Relaxed point defects in BaSrSi2Ag4S8 (P222)

Each is one defect in a periodic cell, named by the atoms that it adds and removes. Nearby atoms may have rearranged, and its site needn't be the most stable one. Unless it was free, the lattice is the bulk crystal's, which may come from another functional.

One S vacancy (Ag12Ba3S23Si6Sr3, charge +2), loosely relaxed in r2SCAN+rVV10:
47
Lattice="6.7968 -6.7144 0 0 -6.7144 7.7441 -6.7968 -6.7144 -7.7441" pbc="T T T"
Si -3.407 -10.079 -7.721
S -2.147 -11.286 -6.514
S -4.612 -8.826 -6.491
Ag -0.007 -10.075 -5.548
S 1.291 -12.16 -5.026
S -1.235 -7.944 -5.01
Si 0.018 -13.413 -3.871
Sr -3.345 -10.031 -3.896
S 1.27 -14.719 -2.759
S -1.274 -12.184 -2.718
S 1.31 -8.002 -2.74
S -1.285 -5.422 -2.728
Ag -0.058 -10.066 -2.233
Ag -0.034 -16.802 -2.095
Ag -3.423 -6.754 -1.869
Ag -3.413 -13.432 -1.66
S 2.234 -11.253 -1.353
S -4.629 -11.284 -1.296
S -2.181 -15.552 -1.214
S -2.146 -8.816 -1.249
S 2.149 -4.588 -1.182
Si -3.391 -10.065 -0.057
Ba 0.024 -20.09 0.034
Ba 0.007 -13.467 -0.031
Ba 0.024 -6.715 -0.044
Si 3.096 -10.396 0.293
S -2.135 -11.314 1.131
S 2.172 -15.556 1.177
S 4.699 -11.243 1.225
S 2.238 -8.786 1.198
Ag -3.365 -13.417 1.724
Ag 3.418 -13.435 1.855
Ag -0.022 -10.085 2.189
Ag 3.454 -6.584 2.284
Ag 0.154 -3.3 2.433
S -1.297 -8.006 2.696
S 5.531 -7.975 2.72
S 1.227 -5.512 2.75
S 1.339 -12.108 2.776
Sr -3.413 -10.128 3.645
Si 0.026 -13.403 3.867
Si -0.052 -6.773 3.894
Sr 3.448 -9.959 3.953
S 5.469 -12.234 5.061
S 1.168 -8.016 5.11
Ag 3.278 -13.291 5.309
Ag 0.093 -10.171 5.32

One S vacancy (Ag12Ba3S23Si6Sr3), loosely relaxed in r2SCAN+rVV10:
47
Lattice="6.7968 -6.7144 0 0 -6.7144 7.7441 -6.7968 -6.7144 -7.7441" pbc="T T T"
S -2.102 -11.217 -6.486
S -4.644 -8.803 -6.537
Ag 0.787 -11.18 -5.312
S -1.241 -8.048 -5.064
Si -0.009 -13.166 -4.1
Sr -3.35 -9.984 -3.9
Si -0.056 -6.759 -3.911
S 1.321 -14.479 -2.979
S -1.327 -12.114 -2.716
S 1.223 -7.968 -2.69
S -1.278 -5.443 -2.74
Ag 0.054 -16.624 -2.325
Ag -0.035 -10.063 -2.307
Ag -3.436 -6.689 -1.757
Ag -3.426 -13.397 -1.741
Ag 3.378 -6.717 -1.681
S -2.159 -15.533 -1.281
S -4.686 -11.243 -1.301
S 2.162 -11.255 -1.24
S 4.634 -8.842 -1.193
S 2.199 -4.541 -1.227
S -2.301 -8.779 -1.033
Ba 0.045 -13.472 -0.075
Si -3.352 -16.748 0.009
Si 3.378 -10.065 0.033
Ba -0.036 -6.663 -0.021
Si -3.53 -10.11 0.081
S 2.142 -8.799 1.229
S -2.245 -11.332 1.274
S 4.574 -11.302 1.264
S 1.907 -15.854 1.422
Ag -3.321 -13.497 1.615
Ag 3.398 -6.634 1.645
Ag 3.321 -13.528 2.115
Ag 0.026 -10.058 2.215
Ag -0.079 -3.304 2.318
S 1.253 -12.2 2.705
S -1.303 -7.959 2.705
S 5.482 -7.894 2.693
S 1.244 -5.396 2.697
Sr 3.405 -10.015 3.833
Si -0.03 -6.65 3.849
Sr -3.275 -10.012 3.945
S 5.509 -12.111 5.015
S 1.246 -7.948 4.963
Ag 0.047 -10.082 5.515
Ba 6.764 -13.426 7.682

One S vacancy (Ag12Ba3S23Si6Sr3, charge +1, atomic moments summing to 0.5 μB), relaxed in r2SCAN+rVV10:
47
Lattice="6.7968 -6.7144 0 0 -6.7144 7.7441 -6.7968 -6.7144 -7.7441" pbc="T T T"
S -2.136 -11.304 -6.494
S -4.637 -8.846 -6.486
S -1.317 -7.959 -4.982
Si -0.044 -13.464 -3.962
Sr -3.369 -10.04 -3.878
Si -0.022 -6.709 -3.861
S 1.331 -14.616 -2.81
S -1.242 -12.112 -2.831
S 1.277 -7.965 -2.733
S -1.265 -5.433 -2.685
Ag 0.041 -16.742 -2.189
Ag -0.008 -10.036 -2.097
Ag -3.353 -13.415 -1.709
Ag -3.357 -6.715 -1.63
Ag 3.402 -6.73 -1.631
S -4.63 -11.305 -1.275
S 2.194 -11.266 -1.291
S -2.124 -15.537 -1.205
S 4.659 -8.836 -1.175
S 2.212 -4.576 -1.199
S -2.191 -8.876 -1.126
Ba 0.028 -13.311 -0.053
Si -3.369 -16.763 0.014
Si -3.46 -10.122 0.039
Si 3.395 -10.078 0.012
Ba 0.027 -6.71 -0.011
S 4.6 -11.348 1.216
S 2.143 -8.879 1.24
S 2.071 -15.64 1.286
S -2.308 -11.335 1.355
Ag -3.34 -13.521 1.506
Ag -0.126 -16.649 1.602
Ag 3.347 -13.476 1.748
Ag 3.393 -6.749 1.771
Ag -0.008 -10.064 2.323
Ag -0.061 -3.424 2.305
S 1.252 -12.172 2.721
S -1.277 -7.959 2.716
S 5.467 -8.049 2.706
S 1.308 -5.449 2.731
Sr 3.489 -16.647 3.935
Sr 3.381 -10.129 3.852
Si 0.016 -6.704 3.877
S 5.541 -12.161 5.033
S 1.297 -7.982 5.005
Ag 0.038 -10.074 5.541
Ba 0.013 -6.739 7.724
